Relaxed structures: Pbcn AlTaO4(010) on R-3m B(10-11)

2 cells of AlTaO4(010) on 2 of B(10-11), with [001] along [1-210]; the film is strained by +3.1% and −1.3% in the plane and −0.4% along its normal. The learned potential PET-MAD placed the film on the substrate, for up to three pairs of terminations. DFT then relaxed up to 6 Å on each side of the interface, with the rest of the substrate held and the rest of the film rigid, and the same atoms of each slab alone.

The interface (16 Al, 96 B, 64 O and 16 Ta atoms), relaxed in r2SCAN+rVV10:
192
Lattice="4.896 0 0 0 8.805 0 0 0 51.2" pbc="T T F"
B 2.449 1.077 6.852
B 2.45 2.673 6.9
B 0.001 5.48 6.852
B 0.002 7.075 6.9
B 0.896 1.88 7.288
B 3.997 1.881 7.289
B 1.549 6.283 7.289
B 3.344 6.282 7.288
B 1.558 0.407 8.147
B 3.336 0.406 8.149
B 0.888 4.809 8.149
B 4.006 4.809 8.147
B 1.574 3.313 8.213
B 3.324 3.313 8.215
B 0.876 7.715 8.215
B 4.022 7.715 8.213
B 1.007 1.838 9.079
B 3.891 1.838 9.08
B 1.443 6.241 9.08
B 3.455 6.24 9.079
B 2.448 0.91 9.564
B 0 5.313 9.564
B 2.448 2.693 9.65
B 0 7.095 9.65
B 0.001 2.365 10.686
B 2.449 6.767 10.686
B 0 4.169 10.78
B 2.448 8.572 10.78
B 1.443 3.222 11.263
B 3.453 3.222 11.263
B 1.005 7.624 11.263
B 3.891 7.624 11.263
B 0.871 1.752 12.109
B 4.025 1.752 12.109
B 1.577 6.155 12.109
B 3.319 6.155 12.109
B 1.577 0.247 12.19
B 3.319 0.247 12.19
B 0.871 4.649 12.19
B 4.025 4.649 12.19
B 1.443 3.18 13.036
B 3.453 3.18 13.036
B 1.005 7.582 13.036
B 3.891 7.582 13.036
B 0 2.237 13.538
B 2.448 6.639 13.538
B 0 4.024 13.63
B 2.448 8.427 13.63
B 2.448 3.739 14.685
B 0 8.141 14.685
B 0 1.123 14.776
B 2.448 5.526 14.776
B 1.443 0.18 15.278
B 3.453 0.18 15.278
B 1.005 4.583 15.278
B 3.891 4.583 15.278
B 1.577 3.114 16.125
B 3.319 3.114 16.125
B 0.871 7.516 16.125
B 4.025 7.516 16.125
B 0.871 1.608 16.205
B 4.025 1.608 16.205
B 1.577 6.01 16.205
B 3.319 6.01 16.205
B 1.443 0.139 17.052
B 3.453 0.139 17.052
B 1.005 4.541 17.052
B 3.891 4.541 17.052
B 2.447 3.604 17.548
B 4.892 7.998 17.549
B 0.001 0.983 17.644
B 2.446 5.384 17.651
B 2.448 0.7 18.68
B 4.89 5.089 18.717
B 2.446 2.497 18.785
B 4.889 6.879 18.784
B 1.005 1.526 19.257
B 3.873 1.55 19.265
B 1.428 5.928 19.289
B 3.465 5.929 19.306
B 1.582 0.064 20.125
B 3.305 0.084 20.123
B 1.545 2.964 20.196
B 3.308 2.985 20.228
B 0.871 4.489 20.178
B 4.036 4.49 20.194
B 0.887 7.364 20.187
B 4.021 7.378 20.206
B 0.897 1.466 21.01
B 3.95 1.516 21.02
B 1.544 5.928 21.053
B 3.386 5.919 21.083
B 2.423 0.618 21.555
B 2.367 2.34 21.58
B 0.004 6.9 21.643
B 0.066 5.039 21.652
O 4.867 7.824 22.84
O 2.184 2.85 22.916
O 4.86 4.271 22.97
Al 3.64 0.384 23.146
Al 3.428 5.278 23.424
O 2.087 6.4 23.474
O 4.57 1.617 24.296
Ta 1.023 3.098 24.336
Ta 1.073 7.461 24.477
O 4.387 6.208 24.733
O 2.692 8.702 24.674
O 2.622 4.354 24.764
O 1.919 2.106 25.931
O 0.19 4.029 25.985
O 1.871 6.504 26.12
O 0.236 8.521 26.084
Ta 3.507 0.867 26.222
Ta 3.491 5.289 26.304
Al 1.061 3.074 27.389
O 4.364 2.067 27.467
O 2.641 4.088 27.522
O 4.356 6.484 27.531
Al 1.049 7.501 27.456
O 2.673 8.558 27.492
O 1.913 2.069 28.794
O 0.214 4.117 28.795
O 1.913 6.472 28.794
O 0.214 8.52 28.795
Al 3.512 3.092 28.859
Al 3.512 7.495 28.859
Ta 1.065 0.89 30.047
Ta 1.065 5.292 30.047
O 4.343 2.087 30.239
O 2.682 4.097 30.238
O 4.343 6.49 30.239
O 2.682 8.5 30.238
O 1.892 1.89 31.662
O 0.236 4.295 31.662
O 1.892 6.292 31.662
O 0.236 8.698 31.662
Ta 3.512 3.09 31.85
Ta 3.512 7.493 31.85
Al 1.066 0.89 33.041
Al 1.066 5.293 33.041
O 4.348 1.923 33.112
O 2.679 4.26 33.113
O 4.348 6.325 33.112
O 2.679 8.662 33.113
O 1.9 1.924 34.398
O 0.23 4.26 34.397
O 1.9 6.326 34.398
O 0.23 8.662 34.397
Al 3.513 0.889 34.47
Al 3.513 5.292 34.47
Ta 1.064 3.091 35.66
Ta 1.064 7.494 35.66
O 4.342 1.886 35.849
O 2.683 4.296 35.849
O 4.342 6.289 35.849
O 2.683 8.698 35.849
O 1.896 2.088 37.272
O 0.233 4.095 37.273
O 1.896 6.491 37.272
O 0.233 8.497 37.273
Ta 3.512 0.891 37.464
Ta 3.512 5.293 37.464
O 4.362 2.067 38.718
Al 1.065 3.091 38.652
O 2.661 4.117 38.716
O 4.362 6.469 38.718
Al 1.065 7.494 38.652
O 2.661 8.52 38.716
O 1.918 2.066 40.003
O 0.211 4.121 40.003
O 1.918 6.469 40.003
O 0.211 8.524 40.003
Al 3.513 3.093 40.12
Al 3.513 7.495 40.12
Ta 1.067 0.89 41.208
Ta 1.067 5.292 41.208
O 4.375 2.106 41.49
O 2.649 4.083 41.486
O 4.375 6.508 41.49
O 2.649 8.485 41.486
O 1.984 1.854 42.871
O 0.149 4.33 42.873
O 1.984 6.256 42.871
O 0.149 8.733 42.873
Ta 3.517 3.089 43.214
Ta 3.517 7.491 43.214
Al 1.069 0.89 44.042
Al 1.069 5.293 44.042
O 4.607 2.051 44.386
O 2.425 4.131 44.384
O 4.607 6.454 44.386
O 2.425 8.534 44.384

The strained slab of Pbcn AlTaO4(010) alone (16 Al, 64 O and 16 Ta atoms), relaxed in r2SCAN+rVV10:
96
Lattice="4.896 0 0 0 8.805 0 0 0 34.56" pbc="T T F"
O 2.069 2.005 6.657
O 4.778 4.089 6.658
O 2.069 6.407 6.657
O 4.778 8.492 6.658
Al 3.424 0.845 7
Al 3.424 5.248 7
Ta 0.976 3.046 7.823
Ta 0.976 7.449 7.823
O 4.338 1.807 8.177
O 2.508 4.287 8.177
O 4.338 6.21 8.177
O 2.508 8.69 8.177
O 1.833 2.06 9.55
O 1.833 6.462 9.55
O 0.115 4.036 9.551
O 0.115 8.438 9.551
Ta 3.423 0.845 9.829
Ta 3.423 5.248 9.829
Al 0.974 3.047 10.914
Al 0.974 7.45 10.914
O 4.277 2.021 11.04
O 2.567 4.074 11.04
O 4.277 6.423 11.04
O 2.567 8.477 11.04
O 1.823 2.024 12.319
O 0.123 4.072 12.319
O 1.823 6.426 12.319
O 0.123 8.475 12.319
Al 3.422 3.047 12.384
Al 3.422 7.45 12.384
Ta 0.975 0.845 13.572
Ta 0.975 5.247 13.572
O 4.253 2.042 13.763
O 2.591 4.052 13.763
O 4.253 6.444 13.763
O 2.591 8.455 13.763
O 1.801 1.844 15.187
O 0.145 4.25 15.186
O 1.801 6.247 15.187
O 0.145 8.653 15.186
Ta 3.422 3.045 15.375
Ta 3.422 7.448 15.375
Al 0.976 0.845 16.565
O 4.257 1.877 16.637
O 2.588 4.215 16.638
Al 0.976 5.248 16.565
O 4.257 6.28 16.637
O 2.588 8.617 16.638
O 1.809 1.878 17.923
O 0.14 4.214 17.922
O 1.809 6.281 17.923
O 0.14 8.617 17.922
Al 3.423 0.844 17.995
Al 3.423 5.247 17.995
Ta 0.974 3.046 19.184
Ta 0.974 7.448 19.184
O 4.251 1.841 19.373
O 2.592 4.251 19.373
O 4.251 6.244 19.373
O 2.592 8.653 19.373
O 1.806 2.043 20.797
O 0.143 4.05 20.797
O 1.806 6.446 20.797
O 0.143 8.452 20.797
Ta 3.421 0.846 20.988
Ta 3.421 5.248 20.988
O 4.272 2.022 22.243
Al 0.974 3.046 22.176
O 2.571 4.072 22.241
O 4.272 6.424 22.243
Al 0.974 7.448 22.176
O 2.571 8.475 22.241
O 1.828 2.021 23.528
O 0.12 4.076 23.527
O 1.828 6.423 23.528
O 0.12 8.478 23.527
Al 3.423 3.047 23.644
Al 3.423 7.45 23.644
Ta 0.977 0.845 24.733
Ta 0.977 5.247 24.733
O 4.285 2.06 25.015
O 2.559 4.037 25.011
O 4.285 6.463 25.015
O 2.559 8.44 25.011
O 1.893 1.809 26.396
O 0.059 4.285 26.397
O 1.893 6.211 26.396
O 0.059 8.688 26.397
Ta 3.427 3.044 26.738
Ta 3.427 7.446 26.738
Al 0.979 0.845 27.567
Al 0.979 5.248 27.567
O 4.517 2.006 27.911
O 2.334 4.086 27.909
O 4.517 6.408 27.911
O 2.334 8.488 27.909
